Relaxed structures: Cmc21 Zn2PN3(100) on R-3m CdCN2(01-12)

3 cells of Zn2PN3(100) on 4 of CdCN2(01-12), with [010] along [01-1-1]; the film is strained by −3.0% and −4.3% in the plane and +3.0% along its normal. The learned potential PET-MAD placed the film on the substrate, for up to three pairs of terminations. DFT then relaxed up to 6 Å on each side of the interface, with the rest of the substrate held and the rest of the film rigid, and the same atoms of each slab alone.

The interface (28 C, 28 Cd, 128 N, 24 P and 48 Zn atoms), relaxed in r2SCAN+rVV10:
256
Lattice="0 5.2726 0 -14.1315 0 0 0 0 50.4" pbc="T T F"
N -12.362 1.879 6.652
N -8.829 1.879 6.652
N -5.296 1.879 6.652
N -1.763 1.879 6.652
C -12.362 0.704 6.964
C -8.829 0.704 6.964
C -5.296 0.704 6.964
C -1.764 0.704 6.964
Cd -14.128 3.27 7.051
Cd -10.595 3.27 7.051
Cd -7.062 3.27 7.051
Cd -3.53 3.27 7.051
N -12.363 4.783 7.302
N -8.83 4.783 7.302
N -5.297 4.783 7.302
N -1.764 4.783 7.302
N -10.6 3.132 9.403
N -7.067 3.132 9.403
N -3.534 3.132 9.403
N -0.001 3.132 9.403
Cd -12.366 4.621 9.74
Cd -8.833 4.621 9.74
Cd -5.3 4.621 9.74
Cd -1.767 4.621 9.74
C -10.599 1.978 9.811
C -7.066 1.978 9.811
C -3.533 1.978 9.811
C 0 1.978 9.811
N -10.598 0.822 10.218
N -7.065 0.822 10.218
N -3.532 0.822 10.218
N 0.001 0.822 10.218
N -12.365 4.309 12.101
N -8.832 4.309 12.101
N -5.299 4.309 12.101
N -1.766 4.309 12.101
Cd -10.599 0.538 12.577
Cd -7.066 0.538 12.577
Cd -3.533 0.538 12.577
Cd 0 0.538 12.577
C -12.365 3.175 12.577
C -8.832 3.175 12.577
C -5.299 3.175 12.577
C -1.766 3.175 12.577
N -12.365 2.04 13.053
N -8.832 2.04 13.053
N -5.299 2.04 13.053
N -1.766 2.04 13.053
N -10.599 0.22 14.922
N -7.066 0.22 14.922
N -3.533 0.22 14.922
N 0 0.22 14.922
Cd -12.365 1.722 15.398
Cd -8.832 1.722 15.398
Cd -5.299 1.722 15.398
Cd -1.766 1.722 15.398
C -10.599 4.358 15.398
C -7.066 4.358 15.398
C -3.533 4.358 15.398
C 0 4.358 15.398
N -10.599 3.224 15.874
N -7.066 3.224 15.874
N -3.533 3.224 15.874
N 0 3.224 15.874
N -12.365 1.403 17.744
N -8.832 1.403 17.744
N -5.299 1.403 17.744
N -1.766 1.403 17.744
C -12.365 0.269 18.219
C -8.832 0.269 18.219
C -5.299 0.269 18.219
C -1.766 0.269 18.219
Cd -10.599 2.905 18.219
Cd -7.066 2.905 18.219
Cd -3.533 2.905 18.219
Cd 0 2.905 18.219
N -12.365 4.407 18.695
N -8.832 4.407 18.695
N -5.299 4.407 18.695
N -1.766 4.407 18.695
N -3.518 2.396 20.598
N -0.031 2.631 20.613
N -7.055 2.661 20.6
N -10.581 2.757 20.551
C -3.54 1.252 21.045
C -7.027 1.49 20.974
C -0.036 1.463 20.997
Cd -5.275 4.023 20.99
Cd -1.787 4.046 21.026
Cd -12.318 4.218 21.031
Cd -8.883 4.257 21.04
C -10.603 1.639 21.073
N -7.016 0.327 21.36
N -0.025 0.3 21.385
N -3.557 0.103 21.501
N -10.626 0.538 21.597
N -12.245 3.979 23.34
N -5.14 1.853 23.433
N -8.932 4.181 23.378
N -1.903 1.539 23.557
Cd -6.997 0.43 23.717
C -12.429 2.848 23.748
C -8.754 3.029 23.735
Cd -14.123 0.178 23.758
C -1.736 2.715 23.767
C -5.341 2.985 23.785
N -1.581 3.928 24.019
Cd -10.57 0.49 24.139
N -8.598 1.872 24.136
Cd -3.534 0.098 24.204
N -12.585 1.717 24.233
N -5.518 4.156 24.211
Zn -13.244 2.099 26.199
Zn -8.489 2.127 26.243
Zn -6.203 3.836 26.183
Zn -1.429 3.792 26.202
N -10.442 1.785 26.339
N -3.374 4.133 26.33
N -5.777 1.907 26.389
N -1.039 1.893 26.396
Zn -3.88 2.263 26.436
Zn -10.926 3.663 26.444
N -12.825 4.036 26.361
N -8.142 4.053 26.372
N -12.516 0.983 27.779
N -7.81 0.991 27.796
N -3.092 1.028 27.808
P -10.85 1.14 27.764
P -6.144 1.192 27.772
P -1.407 1.198 27.769
P -13.209 4.734 27.757
P -8.48 4.728 27.771
P -3.782 4.785 27.754
N -10.161 4.899 27.831
N -5.45 4.941 27.768
N -0.744 4.929 27.773
N -10.447 1.913 29.118
N -12.814 4.007 29.144
N -3.377 4.015 29.109
N -5.739 1.907 29.161
N -1.023 1.901 29.169
N -8.079 4.008 29.157
Zn -13.201 2.087 29.387
Zn -8.489 2.097 29.392
Zn -3.787 2.107 29.423
Zn -10.864 3.815 29.429
Zn -6.126 3.83 29.382
Zn -1.418 3.823 29.379
Zn -10.838 1.197 30.955
Zn -6.138 1.189 30.968
Zn -1.42 1.19 30.97
Zn -13.207 4.729 30.96
Zn -8.483 4.724 30.962
Zn -3.773 4.722 30.95
N -12.796 1.369 31.203
N -8.097 1.368 31.203
N -3.38 1.365 31.206
N -5.73 4.548 31.202
N -1.032 4.546 31.199
N -10.444 4.555 31.206
P -13.194 2.105 32.572
P -8.484 2.105 32.572
P -3.773 2.105 32.572
N -10.16 2.296 32.572
N -5.449 2.296 32.572
N -0.739 2.296 32.572
N -12.517 3.624 32.572
N -7.806 3.624 32.572
N -3.096 3.624 32.572
P -10.839 3.815 32.572
P -6.129 3.815 32.572
P -1.419 3.815 32.572
N -12.793 1.374 33.939
N -8.083 1.374 33.939
N -3.372 1.374 33.939
N -10.437 4.546 33.938
N -5.726 4.546 33.938
N -1.016 4.546 33.938
Zn -10.833 1.189 34.178
Zn -6.122 1.189 34.178
Zn -1.412 1.189 34.178
Zn -13.185 4.73 34.178
Zn -8.475 4.73 34.178
Zn -3.764 4.73 34.178
Zn -13.187 2.094 35.76
Zn -8.477 2.094 35.76
Zn -3.766 2.094 35.76
Zn -10.833 3.826 35.76
Zn -6.122 3.826 35.76
Zn -1.412 3.826 35.76
N -10.438 1.91 36
N -5.728 1.91 36
N -1.018 1.91 36
N -12.792 4.009 36
N -8.082 4.009 36
N -3.371 4.009 36
N -12.517 0.988 37.365
N -7.806 0.988 37.365
N -3.096 0.988 37.365
P -10.839 1.179 37.366
P -6.129 1.179 37.366
P -1.419 1.179 37.366
P -13.194 4.741 37.366
P -8.484 4.741 37.366
P -3.773 4.741 37.366
N -10.16 4.932 37.366
N -5.449 4.932 37.366
N -0.739 4.932 37.366
N -10.437 1.91 38.732
N -5.726 1.91 38.732
N -1.016 1.91 38.732
N -12.793 4.01 38.733
N -8.083 4.01 38.733
N -3.372 4.01 38.733
Zn -13.188 2.091 38.983
Zn -8.477 2.091 38.983
Zn -3.767 2.091 38.983
Zn -10.834 3.828 38.984
Zn -6.123 3.828 38.984
Zn -1.413 3.828 38.984
Zn -10.846 1.196 40.535
Zn -6.136 1.196 40.535
Zn -1.425 1.196 40.535
Zn -13.2 4.725 40.534
Zn -8.49 4.725 40.534
Zn -3.779 4.725 40.534
N -12.805 1.366 40.799
N -8.094 1.366 40.799
N -3.384 1.366 40.799
N -10.449 4.556 40.799
N -5.739 4.556 40.799
N -1.028 4.556 40.799
P -13.2 2.091 42.183
P -8.489 2.091 42.183
P -3.779 2.091 42.183
N -10.162 2.301 42.15
N -5.452 2.301 42.15
N -0.741 2.301 42.15
N -12.518 3.619 42.151
N -7.808 3.619 42.151
N -3.097 3.619 42.151
P -10.845 3.829 42.183
P -6.134 3.829 42.183
P -1.424 3.829 42.183
Zn -10.939 1.114 43.563
Zn -6.228 1.114 43.563
Zn -1.518 1.114 43.563
N -12.835 1.405 43.585
N -8.124 1.405 43.585
N -3.414 1.405 43.585
N -10.479 4.517 43.584
N -5.769 4.517 43.584
N -1.058 4.517 43.584
Zn -13.293 4.807 43.563
Zn -8.582 4.807 43.563
Zn -3.872 4.807 43.563

The strained slab of Cmc21 Zn2PN3(100) alone (72 N, 24 P and 48 Zn atoms), relaxed in r2SCAN+rVV10:
144
Lattice="0 5.2726 0 -14.1315 0 0 0 0 30.24" pbc="T T F"
N -10.499 1.937 6.5
N -5.789 1.937 6.5
N -1.079 1.937 6.5
Zn -13.308 2.214 6.519
Zn -8.597 2.214 6.519
Zn -3.887 2.214 6.519
Zn -10.952 3.814 6.519
Zn -6.242 3.814 6.519
Zn -1.532 3.814 6.519
N -12.855 4.091 6.499
N -8.144 4.09 6.499
N -3.434 4.091 6.499
N -12.528 1.035 7.942
N -7.818 1.035 7.942
N -3.107 1.035 7.942
P -10.861 1.244 7.9
P -6.15 1.244 7.9
P -1.44 1.244 7.9
P -13.216 4.784 7.9
P -8.505 4.784 7.9
P -3.795 4.784 7.9
N -10.173 4.993 7.942
N -5.463 4.993 7.942
N -0.752 4.993 7.942
N -10.468 1.971 9.289
N -5.757 1.971 9.289
N -1.047 1.971 9.289
N -12.823 4.057 9.289
N -8.113 4.056 9.289
N -3.402 4.057 9.289
Zn -13.221 2.143 9.553
Zn -8.511 2.143 9.553
Zn -3.8 2.143 9.553
Zn -10.866 3.885 9.553
Zn -6.156 3.885 9.553
Zn -1.445 3.885 9.553
Zn -10.86 1.25 11.106
Zn -6.15 1.251 11.106
Zn -1.439 1.251 11.106
Zn -13.216 4.777 11.105
Zn -8.505 4.777 11.105
Zn -3.795 4.777 11.105
N -12.819 1.418 11.354
N -8.108 1.418 11.354
N -3.398 1.418 11.354
N -10.464 4.609 11.354
N -5.754 4.609 11.354
N -1.043 4.609 11.354
P -13.212 2.159 12.721
P -8.502 2.159 12.721
P -3.791 2.159 12.721
N -10.178 2.35 12.721
N -5.467 2.35 12.721
N -0.757 2.35 12.721
N -12.534 3.678 12.72
N -7.824 3.678 12.72
N -3.114 3.678 12.72
P -10.857 3.869 12.721
P -6.147 3.869 12.721
P -1.436 3.869 12.721
N -12.811 1.427 14.087
N -8.101 1.427 14.087
N -3.39 1.427 14.087
N -10.455 4.6 14.086
N -5.744 4.6 14.086
N -1.034 4.6 14.086
Zn -10.851 1.243 14.327
Zn -6.14 1.243 14.327
Zn -1.43 1.243 14.327
Zn -13.203 4.784 14.327
Zn -8.493 4.784 14.327
Zn -3.782 4.784 14.327
Zn -13.205 2.147 15.909
Zn -8.495 2.147 15.909
Zn -3.784 2.147 15.909
Zn -10.851 3.88 15.908
Zn -6.14 3.88 15.908
Zn -1.429 3.88 15.908
N -10.456 1.964 16.148
N -5.746 1.964 16.148
N -1.036 1.964 16.148
N -12.81 4.063 16.148
N -8.1 4.063 16.148
N -3.389 4.063 16.148
N -12.534 1.041 17.514
N -7.824 1.041 17.514
N -3.114 1.041 17.514
P -10.857 1.232 17.514
P -6.147 1.232 17.514
P -1.436 1.232 17.514
P -13.212 4.795 17.514
P -8.502 4.795 17.514
P -3.791 4.795 17.514
N -10.178 4.986 17.514
N -5.467 4.986 17.514
N -0.757 4.986 17.514
N -10.455 1.964 18.88
N -5.744 1.964 18.88
N -1.034 1.964 18.88
N -12.811 4.064 18.881
N -8.101 4.064 18.881
N -3.39 4.064 18.881
Zn -13.205 2.144 19.132
Zn -8.495 2.144 19.132
Zn -3.784 2.144 19.132
Zn -10.852 3.882 19.132
Zn -6.141 3.882 19.132
Zn -1.431 3.882 19.132
Zn -10.864 1.25 20.683
Zn -6.153 1.25 20.683
Zn -1.443 1.25 20.683
Zn -13.218 4.779 20.683
Zn -8.508 4.779 20.683
Zn -3.797 4.779 20.683
N -12.822 1.42 20.947
N -8.112 1.42 20.947
N -3.401 1.42 20.947
N -10.467 4.609 20.948
N -5.757 4.609 20.948
N -1.046 4.609 20.948
P -13.218 2.145 22.331
P -8.507 2.145 22.331
P -3.797 2.145 22.331
N -10.18 2.354 22.299
N -5.47 2.354 22.299
N -0.759 2.354 22.299
N -12.536 3.673 22.299
N -7.825 3.673 22.299
N -3.115 3.673 22.299
P -10.863 3.883 22.331
P -6.152 3.883 22.331
P -1.442 3.883 22.331
Zn -10.957 1.168 23.711
Zn -6.246 1.168 23.711
Zn -1.536 1.168 23.711
N -12.853 1.458 23.733
N -8.142 1.458 23.733
N -3.432 1.458 23.733
N -10.497 4.571 23.732
N -5.787 4.571 23.732
N -1.076 4.571 23.732
Zn -13.311 4.861 23.711
Zn -8.6 4.861 23.711
Zn -3.89 4.861 23.711
